Relaxed structures: Cr(110) on Nb2C(0001) (anti-CdI2 structure)

The metal film is strained to fit the substrate, and the learned potential PET-MAD placed it. DFT then relaxed the substrate's upper half and the film's two nearest planes, with the rest of the film rigid.

The substrate's slab alone (22 C and 44 Nb atoms), relaxed in r2SCAN+rVV10:
66
Lattice="-1.5635 8.124 0 -10.9443 -2.708 0 0 0 26.8164" pbc="T T F"
Nb -9.381 -1.805 5.5
Nb -10.944 0.903 5.5
Nb -7.817 0.903 5.5
Nb -4.69 0.903 5.5
Nb -1.563 0.903 5.5
Nb -9.381 3.611 5.5
Nb -6.254 3.611 5.5
Nb -3.127 3.611 5.5
Nb -7.817 6.319 5.5
Nb -4.69 6.319 5.5
Nb -1.564 6.319 5.5
C -9.381 0 6.696
C -6.254 0 6.696
C -3.127 0 6.696
C 0 0 6.696
C -10.944 2.708 6.696
C -7.817 2.708 6.696
C -4.69 2.708 6.696
C -1.563 2.708 6.696
C -9.381 5.416 6.696
C -6.254 5.416 6.696
C -3.127 5.416 6.696
Nb -10.944 -0.903 7.938
Nb -7.817 -0.903 7.938
Nb -4.69 -0.903 7.938
Nb -9.381 1.805 7.938
Nb -6.254 1.805 7.938
Nb -3.127 1.805 7.938
Nb -10.944 4.513 7.938
Nb -7.817 4.513 7.938
Nb -4.69 4.513 7.938
Nb -1.564 4.513 7.938
Nb -3.127 7.221 7.938
Nb -9.375 -1.799 10.456
Nb -10.938 0.909 10.456
Nb -7.811 0.909 10.456
Nb -4.684 0.909 10.456
Nb -1.557 0.909 10.456
Nb -9.375 3.617 10.456
Nb -6.248 3.617 10.456
Nb -3.121 3.617 10.456
Nb -7.811 6.325 10.456
Nb -4.684 6.325 10.456
Nb -1.557 6.325 10.456
C -10.939 -2.705 11.695
C -9.376 0.003 11.695
C -6.249 0.003 11.695
C -3.122 0.003 11.695
C -10.939 2.711 11.695
C -7.812 2.711 11.695
C -4.685 2.711 11.695
C -1.558 2.71 11.695
C -9.376 5.419 11.695
C -6.249 5.418 11.695
C -3.122 5.418 11.695
Nb -10.939 -0.902 12.892
Nb -7.812 -0.902 12.892
Nb -4.685 -0.902 12.892
Nb -9.376 1.806 12.892
Nb -6.249 1.806 12.892
Nb -3.122 1.806 12.892
Nb -10.939 4.514 12.892
Nb -7.812 4.514 12.892
Nb -4.686 4.514 12.892
Nb -1.559 4.514 12.892
Nb -3.122 7.222 12.892

The strained film alone (64 Cr atoms), relaxed in r2SCAN+rVV10:
64
Lattice="-1.5635 8.124 0 -10.9443 -2.708 0 0 0 26.8164" pbc="T T F"
Cr -8.453 -1.743 15.062
Cr -5.717 -1.066 15.062
Cr -2.98 -0.389 15.062
Cr -10.212 -0.051 15.062
Cr -0.244 0.288 15.062
Cr -7.476 0.626 15.062
Cr -4.739 1.303 15.062
Cr -2.003 1.98 15.062
Cr -9.234 2.319 15.062
Cr -6.498 2.996 15.062
Cr -3.762 3.673 15.062
Cr -10.993 4.011 15.062
Cr -1.026 4.35 15.062
Cr -8.257 4.688 15.062
Cr -5.521 5.365 15.062
Cr -2.785 6.042 15.062
Cr -9.821 -2.081 17.164
Cr -7.085 -1.404 17.164
Cr -4.349 -0.727 17.164
Cr -1.613 -0.05 17.164
Cr -8.844 0.288 17.164
Cr -6.108 0.965 17.164
Cr -3.372 1.642 17.164
Cr -10.603 1.981 17.164
Cr -0.636 2.319 17.164
Cr -7.867 2.658 17.164
Cr -5.131 3.335 17.164
Cr -2.395 4.012 17.164
Cr -9.626 4.35 17.164
Cr -6.89 5.027 17.164
Cr -4.154 5.704 17.164
Cr -1.418 6.381 17.164
Cr -8.453 -1.743 19.267
Cr -5.717 -1.066 19.267
Cr -2.981 -0.389 19.267
Cr -10.212 -0.05 19.267
Cr -0.245 0.288 19.267
Cr -7.476 0.627 19.267
Cr -4.74 1.304 19.267
Cr -2.004 1.981 19.267
Cr -9.235 2.319 19.267
Cr -6.499 2.996 19.267
Cr -3.763 3.673 19.267
Cr -10.994 4.012 19.267
Cr -1.027 4.35 19.267
Cr -8.258 4.689 19.267
Cr -5.522 5.366 19.267
Cr -2.786 6.043 19.267
Cr -9.821 -2.081 21.349
Cr -7.085 -1.404 21.349
Cr -4.349 -0.727 21.349
Cr -1.613 -0.05 21.349
Cr -8.844 0.288 21.349
Cr -6.108 0.965 21.349
Cr -3.372 1.642 21.349
Cr -10.603 1.981 21.349
Cr -0.636 2.319 21.349
Cr -7.867 2.658 21.349
Cr -5.131 3.335 21.349
Cr -2.395 4.012 21.349
Cr -9.626 4.35 21.349
Cr -6.89 5.027 21.349
Cr -4.154 5.704 21.349
Cr -1.418 6.381 21.349
